Relaxed structures from a DFT study of the 180° domain wall on (10-10) in wurtzite Al0.583Lu0.417N

They can include metastable forms and reference structures, such as a clean host or a free molecule. Learned potentials proposed many of the starting structures, and made any amorphous part.

The alloy with the wall at one place (Al63Lu45N108), relaxed in r2SCAN+rVV10:
216
Lattice="10.2349 0 0 0 10.1077 0 -0.1514 1.6866 26.2291" pbc="T T T"
N 2.845 2.533 0.731
N 2.566 8.979 0.845
N 7.961 9.045 0.798
Al 4.736 2.481 0.973
N 7.816 2.649 0.955
Al 9.749 2.605 1.039
N 8.037 5.653 0.968
Lu 10.139 9.039 0.959
Al 4.576 9.117 1.002
Al 9.926 5.741 1.131
Al 4.695 5.846 1.109
N 2.82 5.989 1.177
N 5.019 0.726 1.791
Lu 7.287 0.711 1.771
Lu 2.281 0.805 1.814
N 0.063 0.949 1.776
Lu 2.212 4.139 1.931
N 5.31 4.163 1.945
Al 7.273 4.192 1.892
N 0.059 4.126 2.025
Lu 7.356 7.407 1.979
Al 2.208 7.481 2.05
N 5.17 7.515 1.954
N 0.268 7.227 2.186
N 7.801 4.369 3.745
N 2.849 7.699 3.839
Lu 4.779 0.666 3.937
Lu 9.905 0.658 3.894
N 2.957 4.117 3.886
Al 4.825 4.19 3.863
Al 9.707 4.235 3.853
Al 4.735 7.461 3.851
N 7.704 0.518 3.952
N 2.51 0.631 3.966
Al 9.843 7.33 4.012
N 7.965 7.397 4.08
N 5.466 8.898 4.743
N 5.211 2.61 4.821
N 10.151 2.625 4.81
Lu 2.139 2.489 4.936
Lu 7.413 2.528 4.859
N 0.081 5.708 4.891
Lu 2.273 5.838 4.857
N 5.284 5.824 4.852
Al 7.251 5.832 4.87
N 0.229 8.893 4.936
Al 7.326 8.965 4.869
Al 2.117 9.133 4.86
N 7.814 5.723 6.745
Al 9.721 5.788 6.717
N 7.828 8.864 6.722
Al 9.772 8.93 6.728
N 2.711 9.313 6.662
Lu 4.889 9.05 6.791
Lu 4.674 2.558 6.921
N 2.953 5.534 6.888
Al 4.832 5.714 6.866
Lu 9.997 2.508 7.013
N 7.847 2.642 6.957
N 2.357 2.4 7.15
N 0.044 7.363 7.547
Al 2.028 0.578 7.744
N 5.42 0.759 7.702
Al 7.334 7.293 7.694
Lu 2.209 7.438 7.68
Lu 7.593 0.686 7.79
Al 2.043 4.209 7.814
Al 7.326 4.202 7.807
N 0.134 4.446 7.836
N 5.388 7.23 7.849
N 0.018 10.481 7.834
N 5.44 4.286 7.906
N 2.076 4.26 9.64
N 2.279 10.593 9.639
N 7.471 4.111 9.743
Al 0.187 4.19 9.726
Al 5.549 7.308 9.729
N 7.567 7.281 9.683
Lu 10.124 7.43 9.739
Lu 5.177 0.758 9.788
Al 5.544 4.209 9.79
N 2.075 7.587 9.759
Al 0.277 10.729 9.756
N 7.326 0.902 9.911
N 9.928 2.401 10.274
Lu 2.695 2.475 10.521
Al 7.987 2.493 10.558
N 4.789 8.844 10.56
Al 2.781 9.03 10.619
N 4.881 2.721 10.703
Al 7.94 5.623 10.738
N 5.052 5.79 10.692
Lu 2.849 5.881 10.716
N 9.845 5.566 10.903
Lu 7.809 9.218 10.859
N 9.96 9.351 10.913
N 2.001 2.515 12.488
Lu 10.138 2.479 12.532
Al 5.49 2.575 12.495
N 7.33 5.586 12.529
N 2.359 8.987 12.525
N 7.631 2.486 12.587
Al 5.442 5.689 12.559
Al 0.233 5.834 12.712
N 2.094 5.919 12.721
Al 0.333 9.108 12.691
Lu 5.087 9.136 12.701
N 7.248 9.365 12.927
N 4.715 1.092 13.351
N 4.914 4.104 13.4
Al 7.996 4.169 13.606
N 4.785 7.169 13.627
Al 2.791 7.396 13.57
Lu 7.819 7.396 13.609
N 9.973 7.516 13.579
Lu 2.569 10.93 13.56
Lu 2.714 4.116 13.652
N 9.904 4.338 13.728
N 10.006 10.675 13.731
Al 7.981 10.929 13.655
N 2.095 7.525 15.285
N 7.415 1.044 15.438
Al 0.26 7.51 15.443
Lu 5.255 11.06 15.445
Lu 5.415 4.24 15.501
N 7.592 4.187 15.495
Al 5.321 7.395 15.472
Al 0.161 4.131 15.551
Al 0.271 10.95 15.566
N 2.18 1.031 15.699
N 2.054 3.972 15.725
N 7.265 7.254 15.652
N 4.792 9.08 16.128
N 9.833 2.455 16.32
Al 7.956 2.559 16.423
N 4.629 5.975 16.427
Lu 7.945 9.205 16.381
Al 8.04 5.758 16.506
N 10.037 5.876 16.513
Lu 2.576 9.204 16.496
Lu 2.511 5.847 16.589
N -0.022 9.216 16.552
Al 2.764 2.532 16.694
N 4.652 2.625 16.726
N 7.326 2.601 18.312
N 7.347 5.657 18.255
Lu 5.119 9.147 18.307
Lu 0.144 2.438 18.419
N 7.26 9.157 18.367
Al 5.32 2.487 18.478
Lu 5.19 5.677 18.463
Al 0.265 5.844 18.462
Al 0.379 9.131 18.527
N 2.279 2.465 18.575
N 2.325 9.143 18.721
N 2.22 5.748 18.803
N 10.034 7.49 19.237
Al 7.859 4.19 19.29
N 9.747 4.33 19.262
N 4.699 11.007 19.268
Lu 7.89 7.411 19.395
Lu 7.853 10.86 19.445
N 4.674 7.447 19.501
N 10.049 10.643 19.539
Al 2.779 10.924 19.464
N 4.726 3.877 19.622
Al 2.838 4.024 19.583
Al 2.768 7.446 19.63
N 7.298 4.34 21.175
Lu 0.173 4.133 21.315
N 2.337 4.039 21.426
Al 5.33 4.13 21.39
Lu 0.122 7.496 21.442
Al 0.338 10.848 21.388
N 2.362 10.934 21.397
Lu 5.089 10.892 21.394
N 2.324 7.462 21.508
Lu 5.354 7.468 21.49
N 7.231 10.678 21.476
N 7.642 7.505 21.628
N 9.832 2.283 22.175
N 4.647 5.622 22.244
Al 2.792 5.705 22.314
Al 2.895 2.509 22.424
Lu 7.662 2.476 22.401
Al 7.939 5.751 22.378
Al 2.726 9.212 22.355
Al 8.013 9.255 22.41
N 9.945 9.362 22.42
N 4.559 9.156 22.459
N 4.915 2.621 22.584
N 9.826 5.735 22.627
N 7.319 5.559 24.135
N 2.176 9.424 24.149
N 2.315 2.458 24.246
N 2.243 5.587 24.161
Al 0.288 9.289 24.216
N 7.45 9.343 24.202
Lu 0.146 2.546 24.276
Lu 5.195 5.739 24.322
Al 0.31 5.749 24.37
Lu 5.293 9.271 24.436
Al 5.37 2.46 24.506
N 7.335 2.452 24.601
Al 2.861 4.051 25.125
Lu 8.011 7.423 25.078
N 9.869 10.766 25.077
Al 2.733 10.929 25.143
Al 7.972 10.852 25.178
Al 7.858 4.183 25.283
N 0.034 7.53 25.276
Lu 2.484 7.556 25.262
N 4.771 3.971 25.357
N 9.782 4.375 25.385
N 4.617 11.061 25.378
N 4.77 7.5 25.49

The alloy with the wall at one place (Al63Lu45N108), relaxed in r2SCAN+rVV10:
216
Lattice="10.2349 0 0 0 10.1077 0 -0.1514 1.6866 26.2291" pbc="T T T"
N 2.847 2.522 0.732
N 2.565 8.976 0.847
N 7.956 9.038 0.804
Al 4.738 2.476 0.978
N 7.813 2.647 0.957
Al 9.744 2.602 1.045
N 8.037 5.65 0.977
Lu 10.133 9.029 0.969
Al 4.577 9.114 1.007
Al 9.925 5.737 1.145
Al 4.694 5.841 1.116
N 2.819 5.986 1.181
N 5.026 0.723 1.795
Lu 7.293 0.707 1.781
Lu 2.269 0.8 1.814
N 0.048 0.941 1.781
Lu 2.209 4.132 1.921
Al 7.272 4.188 1.899
N 0.056 4.122 2.034
N 5.311 4.156 1.953
Lu 7.351 7.401 1.989
N 5.167 7.511 1.959
Al 2.21 7.48 2.053
N 0.268 7.219 2.206
N 7.799 4.363 3.752
N 2.848 7.698 3.839
Lu 4.772 0.662 3.937
Lu 9.897 0.654 3.906
N 2.958 4.109 3.869
Al 4.821 4.184 3.871
Al 9.702 4.226 3.864
Al 4.733 7.455 3.856
N 7.695 0.516 3.971
N 2.502 0.616 3.961
Al 9.831 7.326 4.033
N 7.959 7.394 4.089
N 5.461 8.896 4.746
N 10.163 2.622 4.808
Lu 2.244 5.83 4.821
Lu 2.147 2.477 4.929
Lu 7.398 2.531 4.87
N 5.186 2.602 4.856
N 0.058 5.697 4.924
N 5.301 5.821 4.85
Al 7.27 5.828 4.891
Al 7.323 8.955 4.888
Al 2.1 9.123 4.864
N 0.208 8.89 4.953
N 2.689 9.299 6.656
N 2.949 5.518 6.814
Al 4.828 5.707 6.825
N 7.827 5.73 6.771
Al 9.747 5.79 6.769
N 7.8 8.839 6.754
Al 9.754 8.925 6.755
Lu 4.87 9.064 6.78
N 7.873 2.659 6.948
Lu 10.035 2.525 7.009
Lu 4.635 2.56 6.956
N 2.278 2.365 7.139
N 0.127 7.376 7.566
Lu 7.529 0.707 7.75
N 5.394 0.762 7.75
Lu 2.278 7.413 7.683
Al 1.972 0.538 7.779
Al 2.117 4.197 7.833
Al 7.326 4.201 7.834
Al 7.254 7.269 7.76
N -0.028 10.502 7.848
N 5.48 4.301 7.889
N 5.279 7.234 7.876
N 0.227 4.462 7.967
N 3.003 4.138 9.443
N 7.813 7.179 9.594
N 2.614 10.522 9.564
Al 9.777 0.711 9.744
N 7.845 4.122 9.699
Al 9.755 4.143 9.729
Al 4.852 4.206 9.662
Lu 9.947 7.32 9.69
Al 4.754 7.356 9.716
Lu 4.811 0.649 9.767
N 2.723 7.559 9.767
N 7.848 0.893 9.869
Lu 2.202 2.387 10.35
N 0.049 2.424 10.37
Al 7.268 2.536 10.643
N 5.352 2.634 10.608
Al 7.236 5.677 10.624
N 5.365 8.863 10.614
N 5.25 5.776 10.72
Al 2.059 9.098 10.664
Lu 7.493 9.072 10.731
N 0.201 5.518 10.846
Lu 2.371 5.706 10.751
N 0.029 9.27 10.814
N 2.814 2.516 12.382
Al 4.753 2.556 12.391
N 7.909 5.528 12.41
N 7.69 2.486 12.543
N 2.57 8.964 12.475
Lu 9.86 2.461 12.583
Al 9.802 5.659 12.599
Al 4.806 5.794 12.635
Lu 4.771 8.934 12.658
Al 9.819 9.259 12.725
N 2.926 6.008 12.801
N 7.878 9.398 12.866
N 5.153 0.921 13.272
N 5.244 4.096 13.364
Al 7.241 4.093 13.423
Al 7.147 0.933 13.476
N 10.148 7.447 13.475
Al 1.975 7.472 13.45
Lu 2.393 10.858 13.502
Lu 7.653 7.346 13.618
Lu 2.387 4.157 13.698
N 0.185 4.273 13.688
N 5.486 7.177 13.671
N 0.209 10.754 13.68
N 1.984 7.54 15.287
N 7.25 1.123 15.367
N 7.537 4.243 15.399
Lu 5.341 4.285 15.539
Al 5.474 7.444 15.527
Al 0.153 7.505 15.5
Al 0.36 10.996 15.546
Lu 5.088 11.083 15.478
Al 0.197 4.143 15.57
N 2.326 1.061 15.696
N 2.109 4.006 15.844
N 7.46 7.361 15.752
N 4.793 9.078 16.144
N 9.816 2.463 16.269
Al 7.914 2.593 16.324
N 4.667 6.068 16.443
Lu 7.958 9.365 16.357
Al 8.049 5.756 16.504
N 10.027 5.843 16.521
Lu 2.574 9.185 16.483
N -0.016 9.297 16.538
Lu 2.546 5.918 16.593
Al 2.798 2.562 16.769
N 4.662 2.684 16.787
N 7.354 2.612 18.288
N 7.341 5.651 18.25
Lu 5.129 9.164 18.317
Lu 0.116 2.447 18.398
N 7.267 9.21 18.357
Al 5.351 2.503 18.505
Lu 5.188 5.686 18.484
Al 0.282 5.843 18.464
Al 0.382 9.159 18.526
N 2.255 2.465 18.609
N 2.329 9.152 18.713
N 2.237 5.762 18.805
N 10.044 7.504 19.207
Al 7.866 4.197 19.288
N 9.757 4.337 19.267
Lu 7.895 7.437 19.346
N 4.702 11.023 19.278
N 4.684 7.464 19.514
N 10.052 10.661 19.546
Al 2.779 10.931 19.475
Lu 7.855 10.885 19.461
N 4.729 3.882 19.642
Al 2.839 4.028 19.595
Al 2.775 7.46 19.638
N 7.304 4.337 21.177
Lu 0.176 4.13 21.322
N 2.338 4.046 21.436
Al 5.334 4.135 21.404
Lu 0.111 7.5 21.427
Al 0.343 10.853 21.396
N 2.365 10.935 21.406
Lu 5.088 10.895 21.405
N 2.317 7.468 21.509
Lu 5.377 7.475 21.496
N 7.228 10.683 21.491
N 7.664 7.508 21.598
N 9.834 2.283 22.189
N 4.651 5.633 22.247
Al 2.793 5.715 22.318
Al 2.896 2.514 22.432
Lu 7.664 2.479 22.412
Al 7.947 5.755 22.371
Al 2.726 9.21 22.36
Al 8.019 9.256 22.409
N 9.95 9.363 22.42
N 4.561 9.153 22.466
N 4.916 2.626 22.594
N 9.833 5.741 22.626
N 7.323 5.561 24.129
N 2.247 5.589 24.166
Al 0.288 9.286 24.22
N 7.454 9.335 24.202
N 2.176 9.424 24.153
Lu 0.146 2.543 24.289
N 2.316 2.458 24.252
Lu 5.197 5.741 24.325
Al 0.312 5.751 24.371
Lu 5.296 9.268 24.442
Al 5.372 2.459 24.514
N 7.337 2.45 24.61
Al 2.864 4.051 25.127
Lu 8.015 7.42 25.087
N 9.868 10.76 25.086
Al 2.734 10.928 25.147
Al 7.972 10.846 25.183
Al 7.857 4.184 25.285
N 0.036 7.529 25.281
Lu 2.486 7.557 25.266
N 4.775 3.973 25.361
N 9.781 4.379 25.39
N 4.618 11.059 25.383
N 4.772 7.498 25.497

The alloy with the wall at one place (Al63Lu45N108), relaxed in r2SCAN+rVV10:
216
Lattice="10.2349 0 0 0 10.1077 0 -0.1514 1.6866 26.2291" pbc="T T T"
N 2.838 2.526 0.726
N 2.557 8.975 0.844
N 7.951 9.04 0.815
Al 4.731 2.476 0.969
N 7.807 2.646 0.963
Al 9.738 2.601 1.048
N 8.034 5.65 0.989
Lu 10.126 9.03 0.976
Al 4.57 9.112 1.001
Al 9.923 5.736 1.146
Al 4.688 5.841 1.11
N 2.813 5.985 1.177
N 5.018 0.724 1.788
Lu 7.286 0.709 1.786
Lu 2.267 0.801 1.809
N 0.047 0.943 1.785
Lu 2.207 4.133 1.924
N 5.306 4.158 1.949
Al 7.267 4.188 1.904
N 0.054 4.122 2.037
Lu 7.343 7.401 1.992
Al 2.207 7.48 2.05
N 5.16 7.511 1.953
N 0.268 7.219 2.206
N 7.798 4.372 3.755
Al 4.731 7.463 3.85
N 2.846 7.706 3.836
Lu 4.771 0.674 3.932
Lu 9.897 0.666 3.907
N 2.958 4.12 3.873
Al 4.822 4.195 3.868
Al 9.701 4.235 3.866
N 7.696 0.528 3.974
N 2.504 0.627 3.956
Al 9.832 7.334 4.03
N 7.961 7.404 4.088
N 5.464 8.906 4.733
N 5.192 2.615 4.846
N 10.161 2.633 4.814
Lu 2.245 5.841 4.825
N 5.302 5.832 4.848
Lu 2.143 2.487 4.925
Lu 7.404 2.543 4.874
N 0.059 5.707 4.925
Al 7.272 5.839 4.891
N 0.211 8.899 4.947
Al 7.326 8.966 4.883
Al 2.103 9.134 4.858
N 2.695 9.32 6.65
N 7.807 8.857 6.748
Al 9.761 8.941 6.749
N 2.954 5.539 6.821
Al 4.833 5.728 6.823
N 7.831 5.75 6.772
Al 9.752 5.811 6.768
Lu 4.877 9.084 6.766
Lu 4.638 2.587 6.94
Lu 10.044 2.549 7.018
N 7.884 2.683 6.953
N 2.283 2.388 7.132
N 0.138 7.396 7.561
Lu 7.545 0.726 7.745
N 5.41 0.788 7.717
Lu 2.289 7.438 7.684
Al 1.978 0.562 7.773
Al 2.122 4.215 7.838
Al 7.332 4.223 7.838
Al 7.258 7.292 7.755
N -0.02 10.517 7.842
N 5.485 4.319 7.886
N 5.283 7.259 7.868
N 0.232 4.494 7.973
N 3.006 4.152 9.448
N 7.823 7.207 9.585
N 2.621 10.546 9.556
Lu 4.82 0.679 9.724
Al 9.799 0.727 9.737
N 7.85 4.149 9.71
Al 4.856 4.227 9.657
Al 9.765 4.169 9.73
Lu 9.956 7.334 9.683
Al 4.76 7.391 9.709
N 2.734 7.591 9.771
N 7.87 0.922 9.866
N 0.086 2.447 10.335
Lu 2.243 2.402 10.38
N 5.345 2.645 10.605
Al 7.263 2.558 10.641
Al 7.241 5.714 10.625
N 5.386 8.909 10.588
Lu 2.367 5.731 10.742
N 5.253 5.807 10.694
Al 2.069 9.127 10.669
Lu 7.519 9.1 10.728
N 0.04 9.275 10.822
N 0.199 5.538 10.873
N 2.839 2.528 12.434
Al 4.799 2.591 12.42
N 7.912 5.621 12.424
N 7.725 2.523 12.528
Lu 9.849 2.501 12.519
N 2.595 9.03 12.479
Al 9.806 5.747 12.633
Al 4.794 5.807 12.59
Lu 4.795 9.084 12.619
N 2.902 5.964 12.793
Al 9.843 9.226 12.752
N 7.899 9.381 12.867
N 5.322 1.011 13.345
N 5.364 4.156 13.293
Al 7.276 4.132 13.431
Al 7.263 0.959 13.517
Al 2.093 7.508 13.506
N 5.379 7.263 13.593
Lu 7.503 7.374 13.632
N 0.076 7.472 13.593
Lu 2.273 10.892 13.554
Lu 2.215 4.168 13.685
N 0.043 4.298 13.722
N 0.124 10.795 13.671
N 2.782 7.619 15.248
Al 4.702 7.511 15.317
N 7.824 1.117 15.388
Lu 4.96 4.154 15.433
Al 9.757 11.03 15.443
N 7.728 4.215 15.456
Al 9.738 4.24 15.526
Lu 4.911 11.058 15.496
Al 9.883 7.389 15.597
N 2.755 1.027 15.655
N 2.837 3.99 15.726
N 8.037 7.232 15.695
N 5.294 9.081 16.106
N 0.126 2.543 16.263
N 5.179 6.045 16.363
Lu 7.559 9.21 16.377
Lu 2.157 9.278 16.442
Al 7.366 2.607 16.508
N 0.216 5.794 16.499
Al 7.192 5.797 16.474
Lu 2.416 5.878 16.535
N -0.087 9.27 16.511
Al 2.102 2.516 16.562
N 5.514 2.589 16.746
N 7.213 5.574 18.321
Lu 4.998 9.112 18.283
Lu -0.077 2.437 18.441
Al 0.329 5.814 18.443
N 7.162 9.079 18.444
N 2.148 2.444 18.524
N 7.579 2.529 18.484
Lu 5.049 5.633 18.5
Al 0.306 9.118 18.549
Al 5.432 2.437 18.566
N 2.294 9.132 18.655
N 2.317 5.715 18.764
N 10.051 7.45 19.203
N 4.654 10.997 19.244
N 9.754 4.391 19.308
Al 7.872 4.201 19.365
Lu 7.886 7.33 19.355
Al 2.727 10.937 19.412
N 4.614 7.43 19.51
Lu 7.842 10.729 19.534
N 4.707 3.792 19.639
Al 2.803 3.947 19.551
Al 2.728 7.432 19.625
N 10.024 10.588 19.584
N 7.278 4.328 21.217
Lu 0.169 4.119 21.345
N 2.327 4.021 21.411
Al 5.308 4.106 21.405
Lu 0.072 7.48 21.435
Al 0.33 10.824 21.409
N 2.346 10.918 21.38
Lu 5.035 10.875 21.387
N 2.274 7.445 21.494
Lu 5.364 7.463 21.466
N 7.173 10.645 21.544
N 7.656 7.485 21.609
N 9.813 2.259 22.183
N 4.634 5.621 22.225
Al 2.778 5.698 22.296
Al 2.698 9.185 22.348
Al 2.875 2.497 22.425
Lu 7.641 2.451 22.413
Al 7.927 5.737 22.395
Al 7.998 9.227 22.439
N 9.929 9.341 22.441
N 4.531 9.124 22.452
N 4.89 2.603 22.594
N 9.813 5.724 22.645
N 7.3 5.551 24.148
N 2.162 9.411 24.148
N 2.296 2.446 24.247
N 2.238 5.577 24.152
Al 0.274 9.27 24.233
N 7.439 9.314 24.229
Lu 0.124 2.529 24.288
Lu 5.175 5.734 24.311
Al 0.303 5.739 24.379
Lu 5.278 9.256 24.427
Al 5.357 2.447 24.51
N 7.324 2.438 24.612
Al 2.851 4.041 25.12
Lu 8.001 7.402 25.102
N 9.855 10.748 25.093
Al 2.72 10.916 25.142
Al 7.958 10.834 25.194
Al 7.844 4.173 25.291
N 0.029 7.516 25.293
Lu 2.476 7.544 25.262
N 4.761 3.964 25.352
N 9.771 4.366 25.394
N 4.605 11.047 25.376
N 4.762 7.49 25.491
